Relaxed point defects in MgTi3C2N2 (R-3m)

Each is one defect in a periodic cell, named by the atoms that it adds and removes. Nearby atoms may have rearranged, and its site needn't be the most stable one. Unless it was free, the lattice is the bulk crystal's, which may come from another functional.

Cu in place of one Mg atom (C24CuMg11N24Ti36), relaxed in r2SCAN:
96
Lattice="9.0991 5.2533 0 0 -10.5067 0 3.033 -3.5022 -10.0121" pbc="T T T"
Mg 4.545 -11.394 -10.011
Mg 10.625 -6.14 -10.011
Mg 6.054 -3.501 -10.011
Mg 9.102 -3.501 -10.011
N 4.552 -9.627 -8.667
N 7.583 -9.629 -8.667
N 3.035 -6.997 -8.676
N 6.071 -7.005 -8.666
N 9.107 -7.006 -8.674
N 7.588 -4.377 -8.666
N 10.617 -4.373 -8.666
N 6.064 -1.753 -8.676
N 9.1 -1.752 -8.665
N 3.035 -12.229 -8.644
N 4.576 -4.389 -8.648
N 10.596 0.865 -8.648
Ti 10.627 -7.884 -7.562
Ti 3.036 -5.241 -7.562
Ti 4.542 -2.63 -7.561
Ti 3.036 -10.501 -7.541
Ti 6.065 -10.504 -7.542
Ti 4.555 -7.876 -7.543
Ti 7.586 -7.882 -7.544
Ti 6.072 -5.254 -7.542
Ti 9.104 -5.251 -7.54
Ti 7.584 -2.628 -7.543
Ti 10.616 -2.623 -7.544
Ti 9.098 -0.002 -7.54
C 6.069 -8.755 -6.263
C 3.036 -8.749 -6.258
C 4.553 -6.128 -6.259
C 7.59 -6.129 -6.257
C 10.617 -6.125 -6.255
C 3.036 -3.502 -6.273
C 6.071 -3.501 -6.257
C 9.102 -3.502 -6.259
C 4.554 -0.872 -6.259
C 7.581 -0.876 -6.261
C 10.618 -0.875 -6.259
C 9.1 1.752 -6.257
Ti 1.52 -9.63 -5.002
Ti 4.552 -9.63 -5.005
Ti 3.035 -6.999 -5.011
Ti 6.072 -7.001 -5
Ti 9.105 -7.006 -5.008
Ti 1.519 -4.377 -5.009
Ti 4.553 -4.377 -5.008
Ti 7.584 -4.376 -5.002
Ti 6.066 -1.751 -5.011
Ti 9.102 -1.753 -4.999
Ti 3.032 -1.747 -5.002
Ti 7.585 0.878 -5.005
C 3.037 -10.505 -3.754
C 1.52 -7.878 -3.751
C 7.583 -7.881 -3.752
C 3.036 -5.251 -3.751
C 6.067 -5.251 -3.754
C 1.521 -2.628 -3.755
C 4.547 -2.623 -3.753
C 7.584 -2.624 -3.751
C 9.101 -0.004 -3.752
C 4.557 -7.877 -3.75
C 9.101 -5.251 -3.738
C 6.069 0.002 -3.748
Ti 3.04 -8.75 -2.47
Ti 1.522 -6.13 -2.467
Ti 4.554 -6.124 -2.467
Ti 3.033 -3.502 -2.47
Ti 6.065 -3.498 -2.469
Ti 4.552 -0.87 -2.466
Ti 7.582 -0.877 -2.468
Ti 9.102 1.748 -2.469
Ti 6.072 1.752 -2.468
Ti 7.596 -6.123 -2.449
Ti 9.102 -3.511 -2.449
Ti 1.51 -0.868 -2.448
N 1.541 -9.618 -1.363
N 7.561 -4.363 -1.363
N 9.102 3.476 -1.366
N 3.037 -7.001 -1.345
N 6.073 -6.999 -1.334
N 1.52 -4.379 -1.345
N 4.549 -4.376 -1.344
N 9.102 -1.755 -1.334
N 3.03 -1.747 -1.336
N 6.066 -1.748 -1.345
N 4.554 0.877 -1.343
N 7.585 0.874 -1.343
Mg 0.003 -5.252 0.001
Mg 3.035 -5.252 0.001
Mg 6.084 -5.252 0.001
Mg 1.512 -2.613 0.001
Mg 4.552 -2.625 0.001
Cu 0.003 0.002 0.001
Mg 4.552 2.628 0.001
Mg 7.592 2.641 0.001

Cu in place of one Ti atom (C24CuMg12N24Ti35), relaxed in r2SCAN:
96
Lattice="9.0991 5.2533 0 0 -10.5067 0 3.033 -3.5022 -10.0121" pbc="T T T"
Mg 4.55 -6.125 -10.008
Mg 7.581 -6.128 -10.008
Mg 6.068 -3.505 -10.009
Mg 12.13 -3.505 -10.009
N 3.034 -12.258 -8.668
N 4.546 -9.632 -8.671
N 7.586 -9.633 -8.673
N 3.029 -7.006 -8.671
N 6.065 -7.004 -8.66
N 9.103 -7.006 -8.671
N 4.55 -4.373 -8.671
N 7.583 -4.375 -8.671
N 10.605 -4.384 -8.664
N 9.099 -1.751 -8.67
N 6.066 -1.74 -8.663
N 10.625 0.87 -8.665
Ti 6.066 -10.529 -7.552
Ti 3.013 -5.243 -7.553
Ti 9.118 -5.243 -7.553
Ti 3.045 -10.509 -7.535
Ti 4.553 -7.878 -7.535
Ti 7.578 -7.879 -7.535
Ti 10.611 -7.869 -7.537
Ti 6.066 -5.259 -7.533
Ti 4.542 -2.636 -7.537
Ti 7.59 -2.636 -7.537
Ti 10.619 -2.615 -7.537
Ti 9.087 -0.002 -7.539
C 6.066 -8.762 -6.264
C 3.044 -8.749 -6.257
C 4.543 -6.125 -6.264
C 7.588 -6.126 -6.263
C 10.619 -6.124 -6.264
C 3.028 -3.502 -6.264
C 6.066 -3.516 -6.257
C 9.104 -3.502 -6.265
C 4.552 -0.88 -6.264
C 7.58 -0.88 -6.264
C 10.613 -0.871 -6.265
C 9.088 1.758 -6.257
Ti 1.517 -9.631 -5.006
Ti 4.561 -9.611 -5.006
Ti 3.055 -7.004 -5.006
Cu 6.066 -7.004 -5.006
Ti 9.077 -7.005 -5.006
Ti 1.517 -4.378 -5.006
Ti 4.561 -4.397 -5.006
Ti 7.571 -4.398 -5.006
Ti 3.033 -1.751 -5.006
Ti 6.066 -1.751 -5.006
Ti 9.099 -1.751 -5.007
Ti 7.572 0.895 -5.006
C 3.044 -5.26 -3.755
C 9.088 -5.26 -3.756
C 6.066 0.014 -3.755
C 3.028 -10.507 -3.748
C 1.513 -7.884 -3.748
C 4.544 -7.883 -3.749
C 7.589 -7.883 -3.748
C 6.066 -5.247 -3.749
C 1.519 -2.631 -3.747
C 4.552 -2.622 -3.748
C 7.58 -2.622 -3.748
C 9.104 0 -3.748
Ti 3.014 -8.766 -2.459
Ti 1.521 -6.14 -2.475
Ti 4.554 -6.13 -2.477
Ti 7.579 -6.131 -2.477
Ti 3.045 -3.5 -2.473
Ti 6.066 -3.48 -2.46
Ti 9.087 -3.5 -2.477
Ti 1.513 -0.887 -2.475
Ti 4.542 -0.866 -2.475
Ti 7.59 -0.866 -2.475
Ti 9.119 1.74 -2.46
Ti 6.066 1.757 -2.479
N 6.067 -7.004 -1.352
N 1.527 -9.625 -1.348
N 3.029 -7.003 -1.342
N 1.507 -4.372 -1.347
N 4.546 -4.375 -1.339
N 7.586 -4.376 -1.341
N 3.033 -1.752 -1.342
N 6.066 -1.763 -1.349
N 9.098 -1.751 -1.344
N 4.549 0.872 -1.341
N 7.582 0.871 -1.341
N 9.103 3.504 -1.342
Mg 0.002 -10.504 -0.003
Mg 1.511 -7.877 0
Mg 3.033 -5.255 0.001
Mg 6.066 -5.252 -0.001
Mg 7.588 -2.63 0
Mg 6.064 0.003 -0.003
Mg 4.551 2.626 -0.004
Mg 7.582 2.623 -0.004

Cu in place of one C atom (C23CuMg12N24Ti36), relaxed in r2SCAN:
96
Lattice="9.0991 5.2533 0 0 -10.5067 0 3.033 -3.5022 -10.0121" pbc="T T T"
Mg 3.034 -14.003 -10.008
Mg 9.104 -3.496 -10.011
N 3.036 -12.268 -8.673
N 4.558 -9.621 -8.671
N 7.574 -9.631 -8.671
N 3.034 -7.018 -8.709
N 6.074 -7.012 -8.669
N 9.089 -6.994 -8.708
N 4.54 -4.369 -8.67
N 7.597 -4.376 -8.671
N 10.613 -4.367 -8.674
N 9.096 -1.759 -8.674
N 6.081 -1.742 -8.711
N 10.63 0.883 -8.673
Ti 10.466 -7.791 -7.688
Ti 3.035 -5.426 -7.691
Ti 4.704 -2.539 -7.689
Ti 3.036 -10.528 -7.506
Ti 6.102 -10.466 -7.535
Ti 4.569 -7.927 -7.533
Ti 7.534 -7.869 -7.532
Ti 6.049 -5.241 -7.506
Ti 9.068 -5.213 -7.534
Ti 10.602 -2.673 -7.532
Ti 7.636 -2.617 -7.532
Ti 9.12 0.013 -7.506
C 3.035 -8.755 -6.263
C 6.068 -8.754 -6.266
C 4.541 -6.106 -6.267
C 7.585 -6.127 -6.263
C 10.63 -6.148 -6.267
Cu 3.037 -3.501 -6.261
C 6.046 -3.501 -6.267
C 9.102 -3.501 -6.266
C 4.54 -0.894 -6.268
C 7.585 -0.874 -6.264
C 10.63 -0.853 -6.268
C 9.125 1.752 -6.267
Ti 1.514 -9.6 -4.998
Ti 4.557 -9.6 -4.999
Ti 3.035 -6.98 -5.017
Ti 6.092 -7.023 -4.997
Ti 9.122 -7.014 -5.016
Ti 7.614 -4.386 -4.998
Ti 6.049 -1.762 -5.018
Ti 9.079 -1.769 -4.998
Ti 7.557 0.868 -4.999
Ti 4.693 -4.457 -4.88
Ti 3.035 -1.59 -4.879
Ti 10.478 0.799 -4.88
C 3.036 -5.242 -3.751
C 1.529 -2.63 -3.752
C 4.543 -2.63 -3.752
C 3.036 -10.487 -3.731
C 1.518 -7.884 -3.743
C 4.552 -7.884 -3.743
C 7.579 -7.876 -3.743
C 6.085 -5.262 -3.731
C 9.097 -5.249 -3.741
C 7.591 -2.622 -3.743
C 6.073 0.004 -3.742
C 9.086 -0.007 -3.731
Ti 3.035 -8.728 -2.465
Ti 7.611 -6.139 -2.469
Ti 3.038 -3.502 -2.494
Ti 9.102 -3.502 -2.487
Ti 7.56 -0.884 -2.473
Ti 6.066 1.751 -2.49
Ti 1.511 -6.137 -2.445
Ti 4.556 -6.142 -2.444
Ti 6.085 -3.503 -2.436
Ti 1.51 -0.858 -2.44
Ti 4.563 -0.861 -2.445
Ti 9.086 1.752 -2.436
N 1.524 -9.632 -1.337
N 3.035 -6.996 -1.34
N 6.064 -7.002 -1.334
N 1.514 -4.38 -1.327
N 4.558 -4.381 -1.327
N 7.579 -4.377 -1.337
N 6.064 -1.752 -1.339
N 3.039 -1.745 -1.324
N 9.103 -1.743 -1.334
N 4.55 0.873 -1.337
N 7.588 0.876 -1.337
N 9.107 3.499 -1.34
Mg 1.508 -7.853 -0.024
Mg 0.002 -5.263 -0.003
Mg 6.048 -5.274 -0.025
Mg 3.036 -5.244 -0.002
Mg 1.555 -2.638 -0.028
Mg 4.536 -2.624 -0.004
Mg 7.598 -2.596 -0.024
Mg 3.058 -0.019 -0.026
Mg 4.565 2.63 -0.001
Mg 7.55 2.619 -0.024

Cu in place of one N atom (C24CuMg12N23Ti36), relaxed in r2SCAN:
96
Lattice="9.0991 5.2533 0 0 -10.5067 0 3.033 -3.5022 -10.0121" pbc="T T T"
Mg 3.044 -8.748 -10.007
Mg 9.088 -8.748 -10.009
Mg 6.066 -3.515 -10.007
Cu 6.068 -7.006 -8.867
N 3.033 -12.258 -8.674
N 4.544 -9.623 -8.666
N 7.589 -9.623 -8.665
N 3.037 -7.014 -8.664
N 9.096 -7.013 -8.664
N 4.559 -4.376 -8.665
N 7.573 -4.377 -8.666
N 10.606 -4.383 -8.671
N 9.099 -1.751 -8.674
N 6.066 -1.741 -8.67
N 10.625 0.87 -8.67
Ti 2.996 -10.534 -7.532
Ti 6.065 -10.479 -7.529
Ti 10.657 -7.9 -7.533
Ti 3.056 -5.267 -7.527
Ti 9.076 -5.267 -7.53
Ti 4.547 -2.581 -7.533
Ti 7.585 -2.582 -7.535
Ti 10.574 -2.646 -7.535
Ti 9.138 -0.026 -7.533
Ti 4.392 -7.97 -7.438
Ti 7.741 -7.972 -7.437
Ti 6.064 -5.073 -7.436
C 6.066 -8.751 -6.269
C 4.554 -6.131 -6.271
C 7.577 -6.131 -6.269
C 10.621 -6.128 -6.259
C 3.03 -3.499 -6.254
C 6.065 -3.481 -6.251
C 9.102 -3.499 -6.257
C 4.547 -0.88 -6.259
C 7.585 -0.88 -6.257
C 10.611 -0.874 -6.259
C 9.118 1.74 -6.251
C 3.015 -8.767 -6.25
Ti 4.548 -9.64 -4.984
Ti 3.023 -7.001 -4.981
Ti 6.067 -7.006 -5.036
Ti 9.11 -7.002 -4.981
Ti 1.538 -4.386 -4.99
Ti 4.539 -4.368 -4.978
Ti 7.592 -4.371 -4.984
Ti 10.596 -4.387 -4.996
Ti 3.033 -1.755 -5
Ti 9.098 -1.752 -5.006
Ti 6.066 -1.73 -4.993
Ti 7.583 0.865 -4.984
C 9.095 -5.255 -3.753
C 6.065 0.007 -3.754
C 3.033 -10.51 -3.745
C 1.517 -7.881 -3.749
C 4.548 -7.881 -3.746
C 7.585 -7.883 -3.746
C 3.037 -5.258 -3.748
C 6.062 -5.248 -3.743
C 1.513 -2.626 -3.744
C 4.553 -2.626 -3.743
C 7.581 -2.629 -3.749
C 9.103 0.003 -3.745
Ti 3.033 -8.761 -2.475
Ti 1.504 -6.141 -2.49
Ti 4.567 -6.143 -2.498
Ti 7.573 -6.128 -2.475
Ti 6.081 -3.507 -2.498
Ti 9.097 -3.502 -2.466
Ti 1.515 -0.861 -2.49
Ti 4.55 -0.859 -2.49
Ti 7.59 -0.871 -2.467
Ti 9.084 1.747 -2.497
Ti 6.066 1.756 -2.474
Ti 3.035 -3.502 -2.437
N 3.032 -7.054 -1.355
N 6.108 -1.723 -1.358
N 9.058 3.528 -1.354
N 1.508 -9.639 -1.342
N 6.058 -7.006 -1.343
N 1.522 -4.379 -1.328
N 4.545 -4.376 -1.323
N 7.581 -4.37 -1.338
N 3.033 -1.751 -1.333
N 9.106 -1.752 -1.345
N 4.555 0.868 -1.338
N 7.585 0.881 -1.338
Mg 3.036 -5.467 -0.117
Mg 1.332 -2.521 -0.113
Mg 4.735 -2.52 -0.116
Mg 1.511 -7.903 -0.003
Mg 9.081 -5.238 -0.004
Mg 7.605 -2.622 -0.003
Mg 6.083 0.019 -0.004
Mg 4.556 2.603 -0.005
Mg 7.56 2.633 -0.005
